Relaxed crystal structures

LiPd2H2 (P-3m1), relaxed in r2SCAN:
{"group": "P-3m1", "cell": {"a": 2.915, "c": 6.665}, "sites": [["Li", "1a", 0, 0, 0], ["Pd", "2d", "1/3", "2/3", 0.3204], ["H", "2d", "2/3", "1/3", 0.2149]]}

LiPd2H2 (Immm), relaxed in r2SCAN:
{"group": "Immm", "cell": {"a": 2.933, "b": 9.222, "c": 3.552}, "sites": [["Li", "2a", 0, 0, 0], ["Pd", "4g", 0, 0.3437, 0], ["H", "4h", 0, 0.3435, 0.5]]}

NaPd2H2 (I4/mmm), relaxed in r2SCAN:
{"group": "I4/mmm", "cell": {"a": 3.746, "c": 9.58}, "sites": [["Na", "2a", 0, 0, 0], ["Pd", "4e", 0, 0, 0.2867], ["H", "4d", 0, 0.5, 0.25]]}

LiPd2H2 (I4/mmm), no spin, relaxed in r2SCAN:
{"group": "I4/mmm", "cell": {"a": 3.202, "c": 9.665}, "sites": [["Li", "2a", 0, 0, 0], ["Pd", "4e", 0, 0, 0.3493], ["H", "4d", 0, 0.5, 0.25]]}
